Relaxed structures: Sr2AuIn7

One point defect at a time was put into Sr2AuIn7: In-on-Sr antisite (next to 4 Au and 12 In); N interstitial; B interstitial. The perfect cell has 30 atoms. Its lattice was held, and the atoms relaxed.

Sr2AuIn7 (P4mm), relaxed in r2SCAN:
{"group": "P4mm", "cell": {"a": 4.694, "c": 12.505}, "sites": [["Au", "1a", 0, 0, 0.6255], ["In", "1a", 0, 0, 0.411], ["In", "1b", 0.5, 0.5, 0.1213], ["In", "1b", 0.5, 0.5, 0.8969], ["In", "2c", 0, 0.5, 0.2647], ["In", "2c", 0, 0.5, 0.7508], ["Sr", "1a", 0, 0, 0.0064], ["Sr", "1b", 0.5, 0.5, 0.5214]]}

Sr2AuIn7 (P4mm), relaxed in PBEsol:
{"group": "P4mm", "cell": {"a": 4.657, "c": 12.401}, "sites": [["Au", "1a", 0, 0, 0.6259], ["In", "1a", 0, 0, 0.4116], ["In", "1b", 0.5, 0.5, 0.1208], ["In", "1b", 0.5, 0.5, 0.897], ["In", "2c", 0, 0.5, 0.2648], ["In", "2c", 0, 0.5, 0.7506], ["Sr", "1a", 0, 0, 0.006], ["Sr", "1b", 0.5, 0.5, 0.5214]]}

A neutral In-on-Sr antisite (next to 4 Au and 12 In) in Sr2AuIn7 (P4mm), 30-atom cell, relaxed in r2SCAN:
30
Lattice="4.6943 4.6943 0 -4.6943 9.3886 0 0 0 12.5051" pbc="T T T"
In 2.29 6.939 1.286
In -2.448 6.983 1.286
In -2.425 11.656 1.301
In -0.078 6.961 3.061
In 2.269 9.308 3.062
In -0.061 2.298 3.164
In 2.239 4.597 3.165
In -2.396 9.326 3.164
In -0.095 11.626 3.165
Au -0.15 4.686 4.674
Au -0.007 9.237 4.672
Au -0.078 14.004 4.65
Sr -2.392 6.928 6.013
Sr 2.234 6.996 6.014
In 3.292 3.293 6.595
In -3.458 10.624 6.605
In 0.045 4.492 7.341
In -0.204 9.435 7.34
In -0.08 6.963 9.122
In 2.268 9.307 9.122
In -0.119 2.16 9.211
In 2.376 4.653 9.209
In -2.534 9.267 9.212
In -0.04 11.764 9.209
In 2.268 2.267 10.971
In -2.371 6.904 10.983
In 2.213 7.016 10.983
Sr -0.067 4.602 12.439
Sr -0.091 9.32 12.439
Sr -0.078 14.003 12.472

A neutral In-on-Sr antisite (next to 4 Au and 12 In) in Sr2AuIn7 (P4mm), 30-atom cell, relaxed in PBEsol:
30
Lattice="4.6568 4.6568 0 -4.6568 9.3137 0 0 0 12.4014" pbc="T T T"
In 2.25 2.249 1.289
In -2.437 6.937 1.27
In 2.281 6.876 1.27
In -0.078 6.907 3.029
In 2.25 9.235 3.029
In -0.06 2.281 3.147
In 2.218 4.56 3.145
In -2.375 9.252 3.147
In -0.096 11.531 3.145
Au 4.578 4.577 4.607
Au -0.153 4.653 4.632
Au -0.004 9.16 4.632
Sr -2.368 6.867 5.963
Sr 2.211 6.945 5.963
In -3.432 10.535 6.559
In -1.387 12.582 6.551
In 0.083 4.416 7.27
In -0.237 9.393 7.271
In -0.079 6.905 9.001
In 2.251 9.234 9.001
In 2.367 4.625 9.149
In -0.031 11.679 9.148
In -0.125 2.135 9.152
In -2.52 9.187 9.152
In 2.251 2.25 10.89
In -2.327 6.824 10.894
In 2.168 6.986 10.894
Sr -0.064 4.563 12.348
Sr -0.094 9.249 12.348
Sr 4.578 4.578 12.36

A neutral N interstitial in Sr2AuIn7 (P4mm), 30-atom cell, relaxed in r2SCAN:
31
Lattice="4.6943 4.6943 0 -4.6943 9.3886 0 0 0 12.5051" pbc="T T T"
N 0 2.271 1.095
In 2.294 2.295 1.202
In 2.4 6.942 1.202
In -2.347 6.966 1.251
In 2.347 4.619 3.105
In -0.03 6.985 3.092
In -2.319 9.349 3.094
In 2.319 9.277 3.094
In 0.03 11.641 3.092
In 0 2.271 3.293
Au -0.018 4.673 4.643
Au 0 9.313 4.65
Au 0.018 13.953 4.643
Sr 2.279 6.939 5.97
Sr -2.347 6.966 5.97
Sr -2.279 11.687 5.97
In -0.041 4.547 7.31
In 0 9.313 7.309
In -4.653 9.385 7.31
In 2.347 4.619 9.079
In -0.061 6.944 9.079
In 0.061 11.682 9.079
In 0 2.271 9.22
In -2.33 9.312 9.157
In 2.33 9.314 9.157
In 2.217 6.934 10.88
In -2.347 6.966 10.95
In -2.217 11.692 10.88
Sr 0.012 0.081 12.417
Sr -0.012 4.462 12.417
Sr 0 9.313 12.394

A neutral N interstitial in Sr2AuIn7 (P4mm), 30-atom cell, relaxed in PBEsol:
31
Lattice="4.6568 4.6568 0 -4.6568 9.3137 0 0 0 12.4014" pbc="T T T"
N 0 2.253 1.06
In -2.328 6.91 1.241
In 2.367 6.882 1.198
In -2.367 11.595 1.198
In 2.328 4.582 3.091
In -0.028 6.93 3.062
In 2.308 9.203 3.069
In -2.308 9.274 3.069
In 0.028 11.547 3.062
In 0 2.253 3.263
Au -0.019 4.639 4.606
Au 0 9.239 4.605
Au 0.019 13.838 4.606
Sr -2.328 6.91 5.918
Sr 2.256 6.879 5.919
Sr -2.256 11.598 5.919
In -0.048 4.494 7.249
In 0 9.239 7.243
In -4.609 9.326 7.249
In 2.328 4.582 8.994
In -0.067 6.883 8.994
In 0.067 11.594 8.994
In -2.305 9.245 9.085
In 2.305 9.232 9.085
In 0 2.253 9.166
In 2.187 6.869 10.801
In -2.187 11.608 10.801
In -2.328 6.91 10.865
Sr 0.017 0.078 12.307
Sr -0.017 4.429 12.307
Sr 0 9.239 12.3

A neutral B interstitial in Sr2AuIn7 (P4mm), 30-atom cell, relaxed in r2SCAN:
31
Lattice="4.6943 4.6943 0 -4.6943 9.3886 0 0 0 12.5051" pbc="T T T"
In -2.408 6.775 1.208
In 2.412 2.484 1.34
In 2.373 6.914 1.351
In -1.956 9.304 2.478
In -0.046 6.982 3.101
In 2.134 9.302 3.193
In 0.08 11.846 3.195
In -0.046 2.307 3.254
In 2.234 4.699 3.311
Au -0.221 4.707 4.724
Au -3.457 9.398 4.686
Au -0.336 9.432 4.713
B 3.921 5.207 4.948
Sr 2.459 2.606 6.041
Sr -2.341 6.889 6.105
Sr 2.11 7.159 6.064
In -0.089 0.31 7.233
In -0.066 4.686 7.402
In -0.148 9.437 7.393
In 0.034 11.877 9.021
In 2.334 4.626 9.168
In 0.023 7.028 9.2
In 2.28 9.258 9.194
In -2.422 9.358 9.201
In 0.074 2.391 9.285
In -2.356 6.914 10.9
In 2.41 6.862 11.016
In -2.159 11.681 10.992
Sr 0.081 9.183 12.216
Sr -0.003 4.582 12.402
Sr -4.556 9.386 12.418

A neutral B interstitial in Sr2AuIn7 (P4mm), 30-atom cell, relaxed in PBEsol:
31
Lattice="4.6568 4.6568 0 -4.6568 9.3137 0 0 0 12.4014" pbc="T T T"
In -2.468 6.711 1.216
In 2.388 2.537 1.323
In 2.331 6.861 1.353
In -1.933 9.262 2.38
In -0.093 6.919 3.086
In -0.034 2.245 3.23
In 2.079 9.221 3.191
In 0.048 11.827 3.236
In 2.215 4.673 3.315
Au -0.366 9.362 4.646
Au -0.226 4.636 4.67
Au -3.321 9.345 4.665
B 3.948 5.087 4.889
Sr 2.465 2.606 6.027
Sr 2.13 7.051 6.01
Sr -2.315 6.805 6.07
In -0.027 0.297 7.16
In -0.056 4.61 7.33
In -0.129 9.318 7.305
In 0.039 11.765 8.916
In 2.341 4.612 9.062
In -0.001 6.943 9.119
In 2.262 9.185 9.117
In -2.378 9.302 9.134
In 0.068 2.361 9.23
In -2.375 6.878 10.824
In 2.36 6.808 10.939
In -2.127 11.634 10.904
Sr 0.066 9.101 12.08
Sr -0.051 4.566 12.311
Sr -4.511 9.358 12.301
